Relaxed structures: Fm-3m NaF(100) on Pnnm FeSe2(010)

6 cells of NaF(100) on 4 of FeSe2(010), with [001] along [100]; the film is strained by +4.9% and +4.8% in the plane and −1.6% along its normal. The learned potential PET-MAD placed the film on the substrate, for up to three pairs of terminations. DFT then relaxed up to 6 Å on each side of the interface, with the rest of the substrate held and the rest of the film rigid, and the same atoms of each slab alone.

The interface (48 F, 32 Fe, 48 Na and 64 Se atoms), relaxed in r2SCAN+rVV10:
192
Lattice="0 4.7704 0 -14.2866 0 0 0 0 53.76" pbc="T T F"
Se -10.716 3.744 6.75
Se -7.144 3.744 6.75
Se -3.573 3.744 6.75
Se -0.001 3.744 6.75
Fe -12.503 2.478 7.651
Fe -8.931 2.478 7.651
Fe -5.359 2.478 7.651
Fe -1.788 2.478 7.651
Se -10.716 1.02 8.227
Se -7.145 1.02 8.227
Se -3.573 1.02 8.227
Se -0.001 1.02 8.227
Se -12.503 3.416 9.659
Se -8.931 3.416 9.659
Se -5.359 3.416 9.659
Se -1.788 3.416 9.659
Fe -10.716 4.764 10.413
Fe -7.145 4.764 10.413
Fe -3.573 4.764 10.413
Fe -0.001 4.764 10.413
Se -12.503 1.367 11.16
Se -8.931 1.367 11.16
Se -5.359 1.367 11.16
Se -1.788 1.367 11.16
Se -10.715 3.752 12.529
Se -7.143 3.752 12.529
Se -3.572 3.752 12.529
Se 0 3.752 12.529
Fe -12.501 2.385 13.279
Fe -8.929 2.385 13.279
Fe -5.357 2.385 13.279
Fe -1.786 2.385 13.279
Se -10.715 1.018 14.03
Se -7.143 1.018 14.03
Se -3.572 1.018 14.03
Se 0 1.018 14.03
Se -12.501 3.403 15.402
Se -8.929 3.403 15.402
Se -5.357 3.403 15.402
Se -1.786 3.403 15.402
Fe -10.715 0 16.152
Fe -7.143 0 16.152
Fe -3.572 0 16.152
Fe 0 0 16.152
Se -12.501 1.367 16.902
Se -8.929 1.367 16.902
Se -5.357 1.367 16.902
Se -1.786 1.367 16.902
Se -10.715 3.752 18.274
Se -7.143 3.752 18.274
Se -3.572 3.752 18.274
Se 0 3.752 18.274
Fe -12.501 2.385 19.024
Fe -8.929 2.385 19.024
Fe -5.357 2.385 19.024
Fe -1.786 2.385 19.024
Se -10.715 1.018 19.774
Se -7.143 1.018 19.774
Se -3.572 1.018 19.774
Se 0 1.018 19.774
Se -12.501 3.403 21.146
Se -8.929 3.403 21.146
Se -5.357 3.403 21.146
Se -1.786 3.403 21.146
Fe -10.715 0 21.897
Fe -7.143 0 21.897
Fe -3.572 0 21.897
Fe 0 0 21.897
Se -12.501 1.367 22.647
Se -8.929 1.367 22.647
Se -5.357 1.367 22.647
Se -1.786 1.367 22.647
Se -10.713 3.749 24.014
Se 0 3.75 24.014
Se -7.142 3.753 24.014
Se -3.571 3.753 24.015
Fe -12.5 2.381 24.771
Fe -8.927 2.382 24.769
Fe -5.356 2.385 24.766
Fe -1.786 2.383 24.769
Se -10.713 1.03 25.503
Se -7.141 1.036 25.507
Se -3.572 1.036 25.508
Se -0.001 1.031 25.504
Se -12.5 3.415 26.926
Se -8.92 3.418 26.925
Se -5.355 3.421 26.923
Se -1.792 3.419 26.925
Fe -10.71 0.071 27.528
Fe -7.14 0.079 27.538
Fe -3.571 0.08 27.54
Fe -0.001 0.073 27.531
Se -12.497 1.318 28.378
Se -8.935 1.342 28.398
Se -5.357 1.378 28.418
Se -1.777 1.353 28.406
F -10.267 0.392 31.248
Na -12.639 0.433 31.32
Na -7.867 0.447 31.297
F -5.497 0.381 31.285
F -0.718 0.388 31.257
Na -3.118 0.451 31.289
Na -10.254 2.796 31.254
Na -5.493 2.807 31.273
Na -0.735 2.799 31.259
F -12.644 2.855 31.297
F -7.854 2.853 31.269
F -3.128 2.851 31.259
F -12.636 0.444 33.541
Na -10.257 0.425 33.514
F -7.878 0.445 33.527
Na -5.493 0.427 33.529
F -3.11 0.446 33.523
Na -0.731 0.426 33.518
Na -12.638 2.826 33.529
F -10.251 2.81 33.51
Na -7.872 2.829 33.519
F -5.492 2.81 33.524
Na -3.114 2.83 33.515
F -0.738 2.811 33.514
Na -12.636 0.441 35.781
F -10.254 0.436 35.772
Na -7.876 0.442 35.776
F -5.492 0.436 35.777
Na -3.111 0.442 35.774
F -0.732 0.436 35.773
F -12.636 2.826 35.778
Na -10.254 2.821 35.769
F -7.874 2.827 35.774
Na -5.492 2.822 35.775
F -3.112 2.827 35.773
Na -0.732 2.822 35.771
F -12.636 0.439 38.029
Na -10.255 0.439 38.029
F -7.874 0.439 38.029
Na -5.493 0.439 38.029
F -3.112 0.439 38.029
Na -0.731 0.439 38.029
Na -12.636 2.825 38.029
F -10.255 2.825 38.029
Na -7.874 2.825 38.029
F -5.493 2.825 38.029
Na -3.112 2.825 38.029
F -0.731 2.825 38.029
Na -12.636 0.439 40.265
F -10.255 0.439 40.265
Na -7.874 0.439 40.265
F -5.493 0.439 40.265
Na -3.112 0.439 40.265
F -0.731 0.439 40.265
F -12.636 2.825 40.265
Na -10.255 2.825 40.265
F -7.874 2.825 40.265
Na -5.493 2.825 40.265
F -3.112 2.825 40.265
Na -0.731 2.825 40.265
F -12.636 0.439 42.501
Na -10.255 0.439 42.501
F -7.874 0.439 42.501
Na -5.493 0.439 42.501
F -3.112 0.439 42.501
Na -0.731 0.439 42.501
Na -12.636 2.825 42.501
F -10.255 2.825 42.501
Na -7.874 2.825 42.501
F -5.493 2.825 42.501
Na -3.112 2.825 42.501
F -0.731 2.825 42.501
Na -12.629 0.444 44.76
F -10.251 0.442 44.757
Na -7.867 0.444 44.76
F -5.489 0.442 44.757
Na -3.105 0.444 44.76
F -0.727 0.442 44.757
F -12.632 2.827 44.757
Na -10.248 2.829 44.76
F -7.87 2.827 44.757
Na -5.486 2.829 44.76
F -3.108 2.827 44.757
Na -0.724 2.829 44.76
F -12.636 0.439 47.031
Na -10.255 0.439 47.001
F -7.874 0.439 47.031
Na -5.493 0.439 47.001
F -3.111 0.439 47.031
Na -0.731 0.439 47.001
Na -12.636 2.824 47.001
F -10.255 2.824 47.031
Na -7.874 2.824 47.001
F -5.492 2.824 47.031
Na -3.112 2.824 47.001
F -0.73 2.824 47.031

The strained slab of Fm-3m NaF(100) alone (48 F and 48 Na atoms), relaxed in r2SCAN+rVV10:
96
Lattice="0 4.7704 0 -14.2866 0 0 0 0 28.8" pbc="T T F"
Na -12.632 0.447 6.539
F -10.25 0.446 6.51
Na -7.87 0.446 6.538
F -5.49 0.448 6.506
Na -3.11 0.447 6.532
F -0.728 0.447 6.505
F -12.633 2.831 6.508
Na -10.248 2.833 6.539
F -7.871 2.831 6.509
Na -5.486 2.834 6.535
F -3.109 2.834 6.504
Na -0.729 2.832 6.536
F -12.635 0.446 8.782
Na -10.252 0.445 8.779
Na -0.729 0.449 8.777
F -7.87 0.452 8.784
Na -5.49 0.45 8.779
F -3.109 0.45 8.78
Na -12.636 2.839 8.782
F -10.253 2.836 8.784
Na -7.871 2.834 8.781
F -5.488 2.836 8.782
Na -3.112 2.835 8.78
F -0.73 2.834 8.782
Na -12.632 0.445 11.041
F -10.249 0.448 11.04
Na -7.87 0.448 11.038
Na -3.107 0.448 11.037
F -0.729 0.448 11.04
F -5.488 0.451 11.041
F -12.631 2.832 11.039
Na -10.25 2.831 11.036
F -7.868 2.837 11.038
Na -5.489 2.833 11.039
F -3.11 2.836 11.039
Na -0.728 2.833 11.038
F -12.632 0.45 13.294
Na -10.251 0.45 13.294
F -7.87 0.45 13.294
Na -5.489 0.45 13.294
F -3.108 0.45 13.294
Na -0.727 0.45 13.294
Na -12.632 2.836 13.294
F -10.251 2.836 13.294
Na -7.87 2.836 13.294
F -5.489 2.836 13.294
Na -3.108 2.836 13.294
F -0.727 2.836 13.294
Na -12.632 0.45 15.53
F -10.251 0.45 15.53
Na -7.87 0.45 15.53
F -5.489 0.45 15.53
Na -3.108 0.45 15.53
F -0.727 0.45 15.53
F -12.632 2.836 15.53
Na -10.251 2.836 15.53
F -7.87 2.836 15.53
Na -5.489 2.836 15.53
F -3.108 2.836 15.53
Na -0.727 2.836 15.53
F -12.632 0.45 17.766
Na -10.251 0.45 17.766
F -7.87 0.45 17.766
Na -5.489 0.45 17.766
F -3.108 0.45 17.766
Na -0.727 0.45 17.766
Na -12.632 2.836 17.766
F -10.251 2.836 17.766
Na -7.87 2.836 17.766
F -5.489 2.836 17.766
Na -3.108 2.836 17.766
F -0.727 2.836 17.766
Na -12.625 0.455 20.025
F -10.248 0.453 20.022
Na -7.863 0.455 20.025
F -5.485 0.453 20.022
Na -3.101 0.455 20.025
F -0.723 0.453 20.022
F -12.629 2.838 20.022
Na -10.244 2.84 20.025
F -7.867 2.838 20.022
Na -5.482 2.84 20.025
F -3.104 2.838 20.022
Na -0.72 2.84 20.025
F -12.632 0.45 22.296
Na -10.252 0.45 22.266
F -7.87 0.45 22.296
Na -5.489 0.45 22.266
F -3.108 0.45 22.296
Na -0.727 0.45 22.266
Na -12.633 2.835 22.266
F -10.251 2.835 22.296
Na -7.87 2.835 22.266
F -5.489 2.835 22.296
Na -3.108 2.835 22.266
F -0.727 2.835 22.296
